Relaxed point defects in MgSbRb (Cmcm)

Each is one defect in a periodic cell, named by the atoms that it adds and removes. Nearby atoms may have rearranged, and its site needn't be the most stable one. Unless it was free, the lattice is the bulk crystal's, which may come from another functional.

Sb in place of one Rb atom (Mg16Rb15Sb17, charge +1, atomic moments summing to 0.4 μB), loosely relaxed in r2SCAN:
48
Lattice="0 0 9.8201 -9.5641 0 4.91 0 -17.8447 0" pbc="T T T"
Rb -2.305 -16.257 1.214
Sb -0.052 -2.824 1.197
Sb -2.337 -6.314 3.593
Mg -4.842 -4.644 3.612
Rb -2.528 -1.45 3.62
Sb -4.747 -14.957 3.673
Mg -2.346 -13.281 3.697
Rb -4.734 -10.356 3.663
Sb -7.219 -6.326 3.731
Mg -0.065 -4.368 3.681
Sb -4.788 -3.048 6.048
Rb -7.164 -16.264 6.127
Rb -2.311 -16.293 6.123
Mg -9.518 -13.312 6.12
Mg -4.718 -13.324 6.129
Sb -7.101 -11.699 6.133
Sb -2.344 -11.601 6.131
Rb -0.057 -7.842 6.129
Rb -4.856 -7.725 6.138
Mg -2.345 -4.615 6.123
Mg -7.267 -4.545 6.074
Sb -0.054 -2.881 6.151
Sb -9.47 -6.804 6.672
Rb -9.533 -10.238 8.386
Sb -2.396 -6.281 8.524
Mg -4.758 -4.615 8.477
Sb -4.74 -14.961 8.58
Sb -9.52 -14.921 8.598
Mg -7.144 -13.27 8.603
Mg -2.325 -13.271 8.563
Rb -4.717 -10.393 8.589
Sb -7.315 -6.251 8.582
Mg -0.051 -4.602 8.631
Rb -7.155 -1.451 8.57
Rb -2.489 -1.46 8.572
Rb -7.165 -16.278 11.034
Mg -4.781 -13.326 11.037
Sb -2.382 -11.723 11.038
Sb -7.148 -11.59 11.044
Rb -4.795 -7.674 11.003
Mg -2.36 -4.636 10.963
Sb -4.881 -3.127 10.961
Mg -9.525 -13.216 11.051
Mg -7.346 -4.603 11.113
Sb -9.519 -14.937 13.476
Mg -7.152 -13.259 13.481
Rb -7.187 -1.441 13.462
Rb -9.522 -9.952 13.884

Sb in place of one Rb atom (Mg16Rb15Sb17, charge -3, atomic moments summing to 0.4 μB), loosely relaxed in r2SCAN:
48
Lattice="0 0 9.8201 -9.5641 0 4.91 0 -17.8447 0" pbc="T T T"
Mg -2.071 -4.857 1.172
Sb -0.007 -2.807 1.211
Sb -4.773 -15.028 3.672
Mg -2.358 -13.383 3.682
Rb -4.771 -10.286 3.673
Mg -4.784 -4.29 3.661
Rb -2.29 -1.54 3.657
Sb -2.53 -6.076 3.771
Rb -2.452 -16.557 6.129
Rb -7.115 -16.537 6.129
Mg -9.559 -13.45 6.129
Mg -4.758 -13.411 6.125
Sb -7.152 -11.828 6.128
Sb -2.366 -11.733 6.129
Rb -0.008 -7.387 6.128
Sb -9.557 -7.059 6.106
Mg -2.542 -4.345 6.086
Sb -0.008 -2.885 6.121
Sb -4.865 -2.589 6.102
Rb -5.023 -7.454 6.158
Mg -7.492 -4.835 6.163
Rb -9.553 -9.922 8.271
Sb -2.563 -6.011 8.367
Mg -9.559 -4.66 8.504
Sb -9.559 -15.092 8.605
Sb -4.777 -15.032 8.581
Mg -7.195 -13.389 8.595
Mg -2.358 -13.39 8.571
Rb -4.771 -10.335 8.581
Mg -4.79 -4.259 8.576
Rb -7.272 -1.559 8.577
Rb -2.307 -1.567 8.58
Mg -0.021 -4.674 8.66
Sb -7.024 -6.005 8.788
Rb -7.094 -16.56 11.04
Rb -2.443 -16.533 11.034
Mg -9.559 -13.374 11.039
Mg -4.796 -13.409 11.041
Sb -2.399 -11.826 11.035
Sb -7.188 -11.731 11.037
Rb -4.571 -7.452 10.998
Sb -4.713 -2.585 11.047
Mg -7.037 -4.34 11.069
Sb -7.043 -6.066 13.382
Sb -9.556 -15.09 13.473
Mg -7.19 -13.384 13.481
Rb -7.293 -1.545 13.496
Rb -9.557 -9.943 13.779

Sb in place of one Mg atom (Mg15Rb16Sb17, charge +3), relaxed in r2SCAN:
48
Lattice="0 0 9.8201 -9.5641 0 4.91 0 -17.8447 0" pbc="T T T"
Sb -2.356 -11.763 1.229
Rb -0.007 -7.417 1.229
Sb 0 -2.804 1.22
Sb -4.77 -15.069 3.672
Rb -4.773 -10.23 3.677
Sb -7.177 -6.111 3.685
Sb -2.391 -6.097 3.678
Mg -4.788 -4.443 3.676
Mg 0.001 -4.435 3.669
Rb -7.163 -1.5 3.685
Rb -2.402 -1.504 3.672
Mg -2.461 -13.376 3.773
Rb -2.458 -16.563 6.13
Rb -7.162 -16.526 6.134
Mg -4.78 -13.491 6.124
Sb -9.557 -13.423 6.135
Sb -7.191 -11.766 6.119
Sb -2.454 -11.693 6.135
Rb -4.761 -7.405 6.135
Rb -0.006 -7.41 6.132
Mg -7.175 -4.478 6.133
Mg -2.393 -4.478 6.142
Sb -4.782 -2.82 6.131
Sb 0 -2.815 6.131
Mg -2.458 -13.38 8.492
Sb -4.771 -15.07 8.582
Rb -9.551 -10.216 8.613
Rb -4.771 -10.231 8.583
Sb -7.178 -6.103 8.585
Sb -2.391 -6.107 8.597
Mg -4.785 -4.444 8.591
Mg 0 -4.44 8.592
Rb -7.163 -1.501 8.581
Rb -2.403 -1.503 8.592
Sb -9.548 -15.001 8.662
Mg -7.086 -13.384 8.678
Rb -7.087 -16.559 11.043
Rb -2.386 -16.527 11.042
Mg -4.767 -13.49 11.042
Mg -9.557 -13.224 11.046
Sb -7.091 -11.696 11.033
Rb -4.809 -7.41 11.045
Mg -7.174 -4.48 11.049
Mg -2.392 -4.474 11.044
Sb -4.787 -2.815 11.042
Sb -9.562 -15.001 13.422
Mg -7.086 -13.378 13.397
Rb -9.55 -10.207 13.469

Sb in place of one Mg atom (Mg15Rb16Sb17, charge +1), relaxed in r2SCAN:
48
Lattice="0 0 9.8201 -9.5641 0 4.91 0 -17.8447 0" pbc="T T T"
Rb -2.345 -16.457 1.217
Sb -2.407 -11.729 1.236
Rb -0.004 -7.42 1.227
Sb -0.001 -2.808 1.224
Sb -4.771 -15.037 3.675
Rb -4.772 -10.282 3.673
Sb -7.176 -6.111 3.684
Sb -2.392 -6.106 3.675
Mg -4.784 -4.456 3.679
Mg 0 -4.454 3.678
Rb -7.171 -1.497 3.686
Rb -2.395 -1.498 3.671
Mg -2.41 -13.379 3.757
Rb -7.205 -16.457 6.138
Rb -2.455 -16.538 6.126
Sb -9.557 -13.469 6.128
Mg -4.759 -13.442 6.128
Sb -7.141 -11.729 6.112
Sb -2.423 -11.691 6.14
Rb -4.766 -7.423 6.128
Rb -0.005 -7.423 6.132
Mg -7.175 -4.467 6.135
Mg -2.392 -4.469 6.136
Sb -4.784 -2.817 6.134
Sb -0.001 -2.823 6.134
Mg -2.409 -13.377 8.515
Sb -4.772 -15.037 8.583
Rb -9.553 -10.26 8.601
Rb -4.773 -10.259 8.587
Sb -7.174 -6.111 8.586
Sb -2.391 -6.111 8.595
Mg -4.783 -4.458 8.589
Mg 0 -4.455 8.59
Rb -7.171 -1.495 8.584
Rb -2.395 -1.495 8.594
Mg -7.137 -13.38 8.653
Sb -9.559 -15.038 8.785
Rb -7.093 -16.536 11.048
Mg -4.789 -13.443 11.041
Mg -9.556 -13.286 11.041
Sb -7.122 -11.69 11.029
Mg -7.175 -4.471 11.046
Mg -2.393 -4.465 11.045
Sb -4.784 -2.818 11.043
Rb -4.803 -7.422 11.051
Sb -9.554 -15.037 13.298
Mg -7.135 -13.379 13.412
Rb -9.549 -10.256 13.481

Rb in place of one Sb atom (Mg16Rb17Sb15, charge +2), relaxed in r2SCAN:
48
Lattice="0 0 9.8201 -9.5641 0 4.91 0 -17.8447 0" pbc="T T T"
Sb -2.375 -11.786 1.222
Rb -0.017 -7.612 1.221
Mg -2.308 -4.59 1.208
Rb -0.007 -1.195 1.221
Sb -4.771 -15.045 3.68
Mg -7.181 -13.423 3.692
Mg -2.365 -13.418 3.665
Rb -4.772 -10.458 3.679
Sb -2.388 -6.092 3.7
Mg -4.794 -4.491 3.675
Mg -0.005 -4.519 3.778
Rb -2.703 -1.307 3.913
Rb -6.988 -16.278 6.129
Rb -2.326 -16.264 6.125
Mg -9.556 -13.455 6.134
Mg -4.761 -13.4 6.136
Sb -7.172 -11.788 6.134
Sb -2.356 -11.808 6.135
Rb -0.019 -7.666 6.133
Rb -4.818 -7.579 6.125
Mg -7.281 -4.591 6.147
Mg -2.419 -4.471 6.138
Sb -4.983 -2.865 6.14
Sb -0.01 -2.708 6.129
Rb -2.728 -1.254 8.349
Sb -9.553 -15.147 8.541
Mg -0.021 -4.522 8.475
Sb -4.771 -15.064 8.588
Mg -7.177 -13.426 8.574
Mg -2.369 -13.423 8.602
Rb -9.549 -10.436 8.581
Rb -4.773 -10.447 8.586
Sb -7.202 -6.13 8.621
Sb -2.39 -6.126 8.55
Mg -4.795 -4.512 8.585
Rb -6.862 -1.254 8.819
Mg -9.557 -13.462 11.042
Mg -4.786 -13.4 11.042
Sb -7.192 -11.813 11.043
Rb -4.774 -7.581 11.049
Mg -7.169 -4.474 11.032
Sb -4.605 -2.863 11.033
Rb -7.219 -16.263 11.053
Rb -2.561 -16.271 11.054
Rb -6.894 -1.318 13.26
Sb -9.56 -15.152 13.548
Rb -9.551 -10.437 13.504
Sb -7.203 -6.089 13.474

Rb in place of one Sb atom (Mg16Rb17Sb15, charge +4), relaxed in r2SCAN:
48
Lattice="0 0 9.8201 -9.5641 0 4.91 0 -17.8447 0" pbc="T T T"
Mg 0 -13.441 1.228
Rb -0.022 -7.674 1.218
Rb -0.005 -1.575 1.253
Sb -4.766 -15.065 3.681
Mg -7.165 -13.413 3.692
Mg -2.373 -13.411 3.658
Rb -4.776 -10.531 3.676
Sb -2.405 -6.078 3.705
Mg -4.796 -4.405 3.678
Rb -2.757 -1.065 3.939
Mg -0.008 -4.688 4.063
Rb -7.046 -16.236 6.133
Rb -2.319 -16.166 6.136
Mg -4.769 -13.408 6.135
Mg 0 -13.43 6.144
Sb -7.17 -11.783 6.131
Sb -2.367 -11.789 6.13
Rb -0.023 -7.862 6.135
Rb -4.736 -7.757 6.118
Mg -6.974 -4.77 6.135
Mg -2.505 -4.393 6.133
Sb -5.018 -2.775 6.136
Sb -0.011 -2.705 6.12
Mg -0.013 -4.673 8.195
Rb -2.745 -1.072 8.327
Sb -9.553 -15.123 8.543
Rb -9.55 -10.503 8.549
Sb -4.769 -15.072 8.588
Mg -7.163 -13.414 8.565
Mg -2.376 -13.409 8.601
Rb -4.775 -10.516 8.584
Sb -7.178 -6.096 8.615
Sb -2.407 -6.083 8.553
Mg -4.796 -4.407 8.586
Rb -6.823 -1.047 8.849
Rb -7.226 -16.155 11.048
Rb -2.5 -16.238 11.043
Mg -4.781 -13.41 11.042
Sb -7.185 -11.798 11.037
Sb -2.385 -11.779 11.04
Mg -2.619 -4.765 11.036
Mg -7.084 -4.396 11.033
Sb -4.577 -2.774 11.041
Rb -4.854 -7.755 11.052
Rb -6.848 -1.075 13.237
Sb -9.555 -15.116 13.55
Rb -9.55 -10.505 13.532
Sb -7.186 -6.076 13.463

Rb in place of one Sb atom (Mg16Rb17Sb15, charge -2, atomic moments summing to 1.4 μB), relaxed in r2SCAN:
48
Lattice="0 0 9.8201 -9.5641 0 4.91 0 -17.8447 0" pbc="T T T"
Sb -2.304 -11.407 1.229
Rb -0.105 -7.721 1.221
Mg -2.233 -4.779 1.216
Rb -0.037 -1.679 1.248
Mg -0.054 -4.729 3.575
Sb -4.715 -14.645 3.68
Mg -7.113 -13.043 3.674
Mg -2.318 -13.04 3.684
Rb -4.692 -10.099 3.68
Sb -2.431 -6.519 3.696
Mg -4.859 -4.965 3.677
Rb -2.741 -1.818 3.843
Rb -7.031 -15.977 6.149
Mg -9.497 -13.074 6.133
Mg -4.722 -13.034 6.135
Sb -7.121 -11.409 6.126
Sb -2.321 -11.405 6.126
Rb -4.929 -7.683 6.136
Rb -0.099 -7.733 6.135
Mg -2.419 -4.879 6.135
Mg -7.468 -4.802 6.143
Sb -4.93 -3.392 6.123
Sb -0.077 -3.124 6.115
Rb -2.335 -16.132 6.151
Rb -2.749 -1.814 8.436
Sb -9.498 -14.658 8.603
Sb -4.714 -14.598 8.585
Mg -7.111 -13.024 8.591
Mg -2.318 -13.023 8.58
Rb -9.464 -10.109 8.596
Rb -4.692 -10.116 8.584
Sb -7.27 -6.558 8.615
Sb -2.433 -6.537 8.563
Mg -4.854 -4.962 8.585
Mg -0.081 -4.71 8.681
Rb -6.949 -1.816 8.754
Rb -7.082 -16.122 11.02
Rb -2.401 -15.953 11.022
Mg -9.498 -13.058 11.043
Mg -4.711 -13.034 11.042
Rb -4.819 -7.678 11.039
Mg -7.295 -4.885 11.034
Sb -4.79 -3.399 11.049
Sb -7.104 -11.408 11.051
Rb -6.991 -1.827 13.315
Sb -9.498 -14.663 13.483
Rb -9.474 -10.109 13.488
Sb -7.289 -6.524 13.477

Rb in place of one Sb atom (Mg16Rb17Sb15, charge -4, atomic moments summing to 0.6 μB), relaxed in r2SCAN:
48
Lattice="0 0 9.8201 -9.5641 0 4.91 0 -17.8447 0" pbc="T T T"
Rb -0.01 -7.749 1.222
Rb -0.046 -1.684 1.237
Mg -2.153 -4.905 1.407
Mg -0.168 -4.797 3.592
Sb -4.786 -14.487 3.671
Sb -0.008 -14.503 3.671
Mg -2.395 -12.917 3.681
Rb -0.025 -10.059 3.682
Rb -4.778 -10.019 3.671
Mg -4.792 -5.15 3.68
Sb -2.427 -6.789 3.798
Rb -2.685 -1.868 3.934
Mg -7.436 -4.88 5.95
Rb -2.38 -16.048 6.144
Mg -9.551 -12.955 6.126
Mg -4.782 -12.919 6.119
Sb -7.179 -11.275 6.134
Sb -2.385 -11.294 6.135
Rb -0.004 -7.749 6.131
Mg -2.366 -4.998 6.138
Sb -4.888 -3.559 6.102
Rb -7.054 -16.003 6.155
Rb -4.874 -7.731 6.21
Rb -2.688 -1.96 8.379
Sb -7.281 -6.493 8.537
Sb -4.78 -14.441 8.585
Mg -7.189 -12.909 8.586
Mg -2.366 -12.92 8.58
Rb -4.781 -10.12 8.588
Sb -2.298 -6.501 8.631
Mg -4.791 -5.016 8.588
Rb -6.887 -1.96 8.811
Rb -7.168 -16.069 11.013
Rb -2.482 -16 11.011
Mg -9.556 -12.947 11.04
Mg -4.786 -12.918 11.049
Sb -7.177 -11.285 11.03
Sb -2.375 -11.285 11.037
Rb -4.698 -7.732 10.962
Mg -7.206 -5.012 11.043
Sb -4.696 -3.567 11.081
Sb -9.562 -3.301 11.052
Rb -6.905 -1.831 13.271
Sb -7.142 -6.799 13.379
Sb -9.536 -14.504 13.492
Mg -7.167 -12.9 13.488
Rb -9.541 -10.056 13.488
Mg -9.405 -4.809 13.593

Rb in place of one Sb atom (Mg16Rb17Sb15, charge +3, atomic moments summing to 0.3 μB), relaxed in r2SCAN:
48
Lattice="0 0 9.8201 -9.5641 0 4.91 0 -17.8447 0" pbc="T T T"
Sb -2.365 -11.807 1.221
Rb -0.029 -7.664 1.221
Rb -0.004 -1.126 1.234
Sb -4.763 -15.064 3.681
Mg -7.175 -13.446 3.694
Mg -2.355 -13.442 3.661
Rb -4.764 -10.528 3.677
Sb -2.403 -6.069 3.697
Mg -4.802 -4.433 3.677
Mg -0.018 -4.582 3.922
Rb -2.736 -1.175 3.92
Rb -6.967 -16.259 6.13
Rb -2.322 -16.225 6.13
Mg -9.55 -13.482 6.135
Mg -4.754 -13.41 6.135
Sb -7.169 -11.806 6.131
Sb -2.34 -11.832 6.131
Rb -4.786 -7.661 6.123
Rb -0.028 -7.748 6.133
Mg -7.13 -4.653 6.139
Mg -2.468 -4.42 6.136
Sb -5.003 -2.799 6.137
Sb -0.018 -2.699 6.128
Mg -0.022 -4.578 8.336
Rb -2.743 -1.151 8.345
Sb -9.549 -15.19 8.534
Sb -4.764 -15.074 8.588
Mg -7.174 -13.445 8.568
Mg -2.356 -13.442 8.602
Rb -9.542 -10.493 8.571
Rb -4.764 -10.518 8.587
Sb -7.201 -6.089 8.611
Sb -2.403 -6.086 8.558
Mg -4.801 -4.443 8.585
Rb -6.86 -1.151 8.834
Rb -2.565 -16.25 11.048
Rb -7.201 -16.217 11.048
Mg -9.549 -13.491 11.046
Mg -4.778 -13.411 11.043
Sb -7.189 -11.836 11.042
Rb -4.828 -7.662 11.05
Mg -2.475 -4.653 11.035
Mg -7.136 -4.425 11.035
Sb -4.605 -2.802 11.035
Rb -6.883 -1.184 13.249
Rb -9.541 -10.494 13.511
Sb -7.203 -6.068 13.476
Sb -9.551 -15.191 13.555

Rb in place of one Sb atom (Mg16Rb17Sb15, charge +1, atomic moments summing to 0.3 μB), relaxed in r2SCAN:
48
Lattice="0 0 9.8201 -9.5641 0 4.91 0 -17.8447 0" pbc="T T T"
Sb -2.368 -11.783 1.224
Rb -0.013 -7.545 1.223
Rb -0.043 -1.327 1.179
Sb -2.342 -6.036 3.642
Sb -4.772 -15.03 3.68
Mg -7.182 -13.409 3.69
Mg -2.359 -13.41 3.67
Rb -4.761 -10.426 3.679
Mg -4.788 -4.503 3.675
Rb -2.651 -1.428 3.897
Rb -6.993 -16.314 6.132
Rb -2.33 -16.317 6.122
Mg -9.549 -13.441 6.134
Mg -4.76 -13.387 6.137
Sb -7.17 -11.775 6.133
Sb -2.351 -11.804 6.132
Rb -0.012 -7.584 6.128
Rb -4.862 -7.523 6.081
Mg -2.392 -4.507 6.137
Sb -4.932 -2.889 6.148
Sb -0.018 -2.724 6.149
Mg -7.341 -4.501 6.258
Rb -2.702 -1.332 8.383
Sb -9.544 -15.122 8.548
Sb -2.44 -6.261 8.503
Sb -4.769 -15.042 8.589
Mg -7.171 -13.403 8.579
Mg -2.365 -13.41 8.598
Rb -9.532 -10.373 8.587
Rb -4.755 -10.359 8.586
Rb -0.004 -10.374 8.587
Mg -4.793 -4.582 8.584
Mg -0.138 -4.465 8.575
Mg -9.476 -4.438 8.61
Sb -7.175 -6.225 8.661
Rb -6.91 -1.353 8.791
Mg -2.258 -4.533 10.908
Mg -9.549 -13.457 11.044
Mg -4.783 -13.385 11.041
Sb -7.187 -11.796 11.046
Mg -7.205 -4.494 11.043
Sb -4.643 -2.889 11.021
Rb -7.205 -16.319 11.053
Rb -2.547 -16.295 11.053
Rb -4.777 -7.524 11.089
Rb -6.915 -1.428 13.282
Sb -9.556 -15.134 13.544
Sb -7.25 -6.019 13.532

Rb in place of one Sb atom (Mg16Rb17Sb15, charge -1, atomic moments summing to 0.3 μB), relaxed in r2SCAN:
48
Lattice="0 0 9.8201 -9.5641 0 4.91 0 -17.8447 0" pbc="T T T"
Sb -2.358 -11.419 1.216
Rb -0.051 -7.76 1.224
Rb -0.045 -1.548 1.211
Mg -2.198 -4.869 1.302
Mg -0.122 -4.762 3.624
Sb -4.751 -14.681 3.677
Mg -7.135 -13.04 3.672
Mg -2.363 -13.042 3.681
Rb -4.727 -10.098 3.677
Sb -2.444 -6.57 3.743
Mg -4.809 -4.933 3.678
Rb -2.654 -1.77 3.908
Mg -7.442 -4.829 6.045
Rb -2.308 -16.088 6.131
Rb -7.096 -16.008 6.13
Mg -9.527 -13.057 6.13
Mg -4.752 -13.069 6.128
Sb -7.133 -11.415 6.131
Sb -2.369 -11.422 6.134
Rb -0.039 -7.745 6.13
Mg -2.42 -4.874 6.146
Sb -4.953 -3.315 6.122
Rb -4.905 -7.709 6.173
Sb -0.04 -3.138 6.153
Rb -2.681 -1.778 8.374
Sb -4.75 -14.681 8.587
Sb -9.533 -14.646 8.588
Mg -2.353 -13.054 8.582
Mg -7.143 -13.044 8.589
Rb -9.533 -10.155 8.595
Rb -4.727 -10.164 8.585
Sb -2.385 -6.469 8.591
Sb -7.27 -6.42 8.577
Mg -4.813 -4.89 8.585
Rb -6.964 -1.793 8.811
Rb -7.191 -16.094 11.032
Mg -4.751 -13.068 11.046
Mg -9.528 -13.05 11.041
Sb -7.123 -11.415 11.04
Rb -4.797 -7.711 10.998
Mg -7.217 -4.855 11.04
Sb -4.659 -3.321 11.05
Rb -2.407 -15.986 11.05
Rb -6.964 -1.772 13.272
Sb -7.196 -6.549 13.435
Sb -9.524 -14.655 13.494
Rb -9.513 -10.153 13.484
Mg -9.537 -4.791 13.565

Rb in place of one Sb atom (Mg16Rb17Sb15, charge -3, atomic moments summing to 0.4 μB), relaxed in r2SCAN:
48
Lattice="0 0 9.8201 -9.5641 0 4.91 0 -17.8447 0" pbc="T T T"
Sb -2.375 -11.309 1.219
Rb -0.01 -7.747 1.222
Rb -0.024 -1.679 1.239
Mg -2.168 -4.886 1.412
Mg -0.169 -4.787 3.591
Sb -4.779 -14.546 3.672
Sb -0.012 -14.53 3.683
Mg -2.393 -12.94 3.681
Rb -0.02 -10.068 3.68
Rb -4.769 -10.016 3.676
Mg -4.789 -5.117 3.679
Sb -2.434 -6.761 3.794
Rb -2.65 -1.865 3.908
Mg -7.42 -4.864 5.946
Mg -9.555 -12.971 6.128
Mg -4.783 -12.949 6.124
Sb -7.177 -11.306 6.126
Sb -2.39 -11.318 6.133
Rb -0.004 -7.75 6.133
Mg -2.367 -4.979 6.137
Sb -4.874 -3.505 6.095
Sb -0.007 -3.248 6.133
Rb -2.383 -16.064 6.189
Rb -7.1 -15.969 6.157
Rb -4.879 -7.725 6.211
Rb -2.659 -2.005 8.407
Sb -7.279 -6.455 8.539
Sb -4.778 -14.477 8.582
Mg -7.185 -12.93 8.588
Mg -2.37 -12.933 8.581
Rb -4.775 -10.125 8.583
Sb -2.301 -6.467 8.639
Mg -4.788 -4.981 8.591
Rb -6.902 -1.988 8.781
Rb -7.175 -16.075 10.986
Rb -2.452 -15.958 11.007
Mg -9.558 -12.957 11.039
Mg -4.777 -12.948 11.044
Sb -7.167 -11.313 11.035
Rb -4.714 -7.727 10.964
Mg -7.209 -4.971 11.042
Sb -4.699 -3.503 11.087
Rb -6.943 -1.873 13.28
Sb -7.145 -6.755 13.384
Sb -9.541 -14.532 13.485
Mg -7.165 -12.935 13.487
Rb -9.544 -10.068 13.487
Mg -9.412 -4.798 13.586

Rb in place of one Sb atom (Mg16Rb17Sb15, charge -5, atomic moments summing to 0.3 μB), loosely relaxed in r2SCAN:
48
Lattice="0 0 9.8201 -9.5641 0 4.91 0 -17.8447 0" pbc="T T T"
Rb -0.003 -7.718 1.225
Mg -2.109 -4.774 1.312
Rb -0.07 -1.717 1.251
Mg -0.066 -4.777 3.526
Sb -4.786 -14.484 3.664
Mg -2.393 -12.904 3.676
Rb -4.776 -10.002 3.677
Rb -0.015 -10.028 3.686
Sb -2.4 -6.75 3.745
Mg -4.799 -5.144 3.674
Rb -2.679 -1.923 3.942
Mg -7.478 -4.808 6.049
Rb -2.349 -16.059 6.148
Rb -7.088 -16.009 6.146
Mg -9.548 -12.923 6.126
Mg -4.79 -12.932 6.124
Sb -7.17 -11.273 6.131
Sb -2.402 -11.292 6.132
Rb -0.013 -7.728 6.139
Mg -2.345 -5.035 6.128
Sb -4.858 -3.6 6.118
Rb -4.856 -7.717 6.186
Rb -2.638 -1.991 8.371
Sb -9.563 -14.46 8.58
Sb -4.782 -14.452 8.595
Mg -7.182 -12.893 8.591
Mg -2.375 -12.904 8.584
Rb -4.787 -10.072 8.589
Sb -7.22 -6.64 8.587
Sb -2.322 -6.591 8.612
Mg -4.791 -5.068 8.599
Rb -6.913 -2.007 8.754
Rb -7.211 -16.11 11.025
Rb -2.413 -15.98 11.018
Mg -9.56 -12.92 11.041
Mg -4.788 -12.915 11.048
Sb -7.176 -11.275 11.041
Sb -2.384 -11.279 11.038
Rb -4.676 -7.73 10.992
Mg -7.223 -5.05 11.048
Sb -9.561 -3.364 11.015
Sb -4.747 -3.562 11.072
Rb -6.961 -1.92 13.275
Sb -7.167 -6.776 13.424
Sb -9.55 -14.463 13.493
Mg -7.171 -12.889 13.488
Rb -9.562 -10.029 13.49
Mg -9.481 -4.739 13.64

Mg in place of one Sb atom (Mg17Rb16Sb15, charge +3), relaxed in r2SCAN:
48
Lattice="0 0 9.8201 -9.5641 0 4.91 0 -17.8447 0" pbc="T T T"
Rb -0.011 -7.574 1.22
Mg -0.024 -3.028 1.21
Sb -4.773 -15.051 3.68
Mg -7.16 -13.395 3.684
Mg -2.385 -13.395 3.674
Rb -4.773 -10.534 3.683
Sb -7.168 -5.987 3.683
Sb -2.418 -5.994 3.677
Mg -4.794 -4.287 3.682
Rb -2.522 -1.126 3.763
Mg -0.003 -4.608 4.052
Rb -7.137 -16.267 6.127
Rb -2.354 -16.228 6.122
Mg -9.555 -13.414 6.135
Mg -4.769 -13.41 6.136
Sb -7.154 -11.763 6.132
Sb -2.374 -11.745 6.135
Rb -0.017 -7.843 6.133
Rb -4.718 -7.729 6.126
Mg -2.497 -4.325 6.134
Sb -4.881 -2.678 6.146
Sb -0.008 -2.663 6.121
Mg -6.873 -4.645 6.16
Mg -0.012 -4.605 8.188
Rb -9.552 -10.506 8.534
Rb -2.544 -1.075 8.498
Sb -9.553 -15.053 8.578
Sb -4.773 -15.063 8.59
Mg -7.158 -13.399 8.581
Mg -2.39 -13.398 8.593
Rb -4.775 -10.52 8.585
Sb -7.171 -6.038 8.614
Sb -2.407 -6.025 8.564
Mg -4.791 -4.316 8.587
Rb -7.048 -1.082 8.673
Mg -9.557 -13.391 11.036
Mg -4.783 -13.41 11.044
Sb -2.392 -11.769 11.042
Sb -7.175 -11.746 11.041
Mg -2.728 -4.656 11.027
Mg -7.083 -4.332 11.037
Sb -4.702 -2.676 11.032
Rb -2.408 -16.265 11.052
Rb -7.191 -16.231 11.052
Rb -4.873 -7.741 11.056
Rb -7.076 -1.138 13.413
Sb -9.56 -15.053 13.507
Rb -9.555 -10.508 13.545

Mg in place of one Sb atom (Mg17Rb16Sb15, charge -1), relaxed in r2SCAN:
48
Lattice="0 0 9.8201 -9.5641 0 4.91 0 -17.8447 0" pbc="T T T"
Rb -2.275 -16.434 1.242
Rb -0.019 -7.491 1.224
Mg -0.011 -2.388 1.227
Sb -2.344 -6.043 3.605
Sb -4.773 -15 3.678
Mg -7.161 -13.327 3.679
Mg -2.389 -13.322 3.675
Rb -4.775 -10.337 3.677
Sb -7.235 -6.062 3.745
Mg -4.795 -4.509 3.677
Rb -2.467 -1.586 3.733
Rb -4.837 -7.526 6.044
Rb -7.276 -16.429 6.105
Rb -2.338 -16.358 6.109
Mg -4.787 -13.372 6.138
Mg -9.559 -13.32 6.132
Sb -7.153 -11.687 6.13
Sb -2.41 -11.68 6.128
Rb -0.02 -7.538 6.13
Mg -2.388 -4.562 6.139
Sb -0.011 -2.891 6.133
Sb -4.831 -2.943 6.166
Mg -7.302 -4.52 6.331
Sb -2.46 -6.353 8.505
Mg -9.386 -4.494 8.531
Rb -2.536 -1.377 8.492
Sb -4.771 -15.015 8.585
Sb -9.549 -14.914 8.603
Sb -0.006 -14.916 8.574
Mg -7.143 -13.325 8.587
Mg -2.404 -13.319 8.587
Rb -9.522 -10.306 8.587
Rb -0.013 -10.305 8.587
Rb -4.777 -10.229 8.589
Mg -4.799 -4.63 8.586
Mg -0.185 -4.499 8.641
Sb -7.124 -6.371 8.676
Rb -7.054 -1.371 8.677
Mg -2.289 -4.505 10.842
Mg -4.761 -13.376 11.036
Mg -9.558 -13.293 11.044
Sb -7.134 -11.689 11.046
Sb -2.396 -11.684 11.042
Mg -7.201 -4.571 11.036
Sb -4.767 -2.942 11.004
Rb -7.209 -16.357 11.073
Rb -4.74 -7.526 11.132
Rb -7.132 -1.591 13.444

Mg in place of one Sb atom (Mg17Rb16Sb15, charge -3), relaxed in r2SCAN:
48
Lattice="0 0 9.8201 -9.5641 0 4.91 0 -17.8447 0" pbc="T T T"
Rb -2.228 -16.472 1.227
Rb -0.028 -7.432 1.227
Mg -2.196 -4.403 1.236
Mg -0.011 -2.377 1.216
Sb -4.772 -14.969 3.675
Mg -7.14 -13.259 3.674
Mg -2.408 -13.254 3.677
Rb -4.775 -10.097 3.677
Sb -2.393 -6.314 3.712
Mg -4.8 -4.698 3.68
Rb -2.507 -1.611 3.754
Rb -7.317 -16.461 6.116
Rb -2.313 -16.399 6.137
Mg -4.784 -13.327 6.129
Mg -9.559 -13.242 6.13
Sb -7.141 -11.636 6.13
Sb -2.423 -11.622 6.126
Rb -4.849 -7.454 6.149
Rb -0.024 -7.479 6.139
Mg -2.334 -4.636 6.143
Mg -7.402 -4.421 6.123
Sb -4.771 -3.072 6.132
Sb -0.005 -2.931 6.124
Mg -9.56 -4.385 8.425
Rb -2.521 -1.611 8.53
Sb -4.772 -14.946 8.584
Sb -9.561 -14.829 8.604
Mg -7.143 -13.263 8.588
Mg -2.405 -13.245 8.583
Rb -9.539 -10.165 8.593
Rb -4.781 -10.149 8.594
Sb -7.208 -6.319 8.608
Sb -2.38 -6.283 8.588
Mg -4.802 -4.675 8.59
Rb -7.072 -1.603 8.64
Mg -0.007 -4.379 8.745
Rb -7.24 -16.389 11.036
Mg -4.758 -13.327 11.043
Mg -9.562 -13.212 11.039
Sb -7.125 -11.635 11.043
Sb -2.401 -11.62 11.045
Rb -4.722 -7.443 11.031
Mg -7.256 -4.651 11.038
Sb -4.83 -3.069 11.043
Rb -7.079 -1.606 13.407
Sb -9.559 -14.815 13.476
Rb -9.537 -10.162 13.495
Sb -7.197 -6.336 13.474
